Relaxed structures: Fm-3m Al(100) on Fm-3m Rh2P(111)

5 cells of Al(100) on 3 of Rh2P(111), with [001] along [10-1]; the film is strained by +1.6% and −2.3% in the plane and +0.6% along its normal. The learned potential PET-MAD placed the film on the substrate, for up to three pairs of terminations. DFT then relaxed up to 6 Å on each side of the interface, with the rest of the substrate held and the rest of the film rigid, and the same atoms of each slab alone.

The interface (Al30P12Rh24), relaxed in r2SCAN+rVV10:
66
Lattice="3.8877 0 0 -1.9438 10.1005 0 0 0 38.4" pbc="T T F"
Rh 0.003 2.241 7.692
Rh 1.947 5.608 7.692
Rh 0.003 8.975 7.692
P 1.946 3.364 8.414
P 0.002 6.731 8.414
P -1.942 10.098 8.414
Rh 1.946 1.121 9.228
Rh 0.002 4.487 9.228
Rh 1.946 7.854 9.228
Rh 0.001 0 10.793
Rh 1.945 3.366 10.793
Rh 0.001 6.733 10.793
P 1.943 1.124 11.584
P 0 4.49 11.584
P 1.943 7.857 11.584
Rh 0 2.244 12.367
Rh 1.944 5.611 12.367
Rh 0 8.978 12.367
Rh 1.944 1.114 13.944
Rh 0.001 4.5 13.963
Rh 1.945 7.839 13.952
P 0.001 2.228 14.726
P 1.945 5.613 14.745
P 0.001 8.963 14.733
Rh 1.944 3.343 15.511
Rh 1.945 10.083 15.505
Rh 0.003 6.75 15.567
Rh 0.003 2.184 17.143
Rh 1.952 5.589 17.132
Rh 0.004 9.027 17.165
P 1.952 3.362 17.8
P -1.938 10.094 17.842
P 0.005 6.668 17.927
Rh 0.008 4.407 18.734
Rh 1.944 7.873 18.684
Rh 1.944 1.177 18.952
Al 0.006 9.023 20.095
Al 1.947 3.354 20.399
Al 0.001 1.193 20.557
Al 0.003 5.334 20.908
Al 1.954 7.285 20.962
Al 1.95 1.26 22.623
Al 0.011 3.195 22.625
Al 1.946 9.398 22.634
Al 1.95 5.222 22.768
Al 0.004 7.399 22.766
Al 0.008 1.262 24.733
Al 1.95 3.248 24.72
Al 0.006 5.288 24.749
Al 0.006 9.37 24.71
Al 1.947 7.329 24.761
Al 1.95 1.258 26.779
Al 0.006 3.279 26.779
Al 1.95 5.299 26.779
Al 0.006 7.319 26.779
Al 1.95 9.339 26.779
Al 0.008 1.258 28.798
Al 1.952 3.278 28.798
Al 0.008 5.298 28.798
Al 1.952 7.319 28.798
Al 0.008 9.339 28.798
Al 1.952 1.258 30.836
Al 0.008 3.278 30.836
Al 1.952 5.298 30.836
Al 0.008 7.318 30.836
Al 1.952 9.338 30.836

The strained slab of Fm-3m Al(100) alone (Al30), relaxed in r2SCAN+rVV10:
30
Lattice="3.8877 0 0 -1.9438 10.1005 0 0 0 24" pbc="T T F"
Al 0.004 1.246 6.933
Al 1.948 3.267 6.933
Al 0.004 5.287 6.933
Al 1.948 7.307 6.933
Al 0.004 9.327 6.933
Al 1.948 1.246 8.943
Al 0.004 3.266 8.943
Al 1.948 5.286 8.943
Al 0.004 7.307 8.943
Al 1.948 9.327 8.943
Al 0.004 1.246 10.965
Al 1.947 3.266 10.965
Al 0.004 5.286 10.965
Al 1.947 7.306 10.965
Al 0.004 9.326 10.965
Al 1.947 1.245 13.012
Al 0.003 3.265 13.012
Al 1.947 5.286 13.012
Al 0.003 7.306 13.012
Al 1.947 9.326 13.012
Al 0.004 1.245 15.031
Al 1.948 3.265 15.031
Al 0.004 5.285 15.031
Al 1.948 7.306 15.031
Al 0.004 9.326 15.031
Al 1.949 1.245 17.069
Al 0.005 3.265 17.069
Al 1.948 5.285 17.069
Al 0.005 7.305 17.069
Al 1.949 9.325 17.069
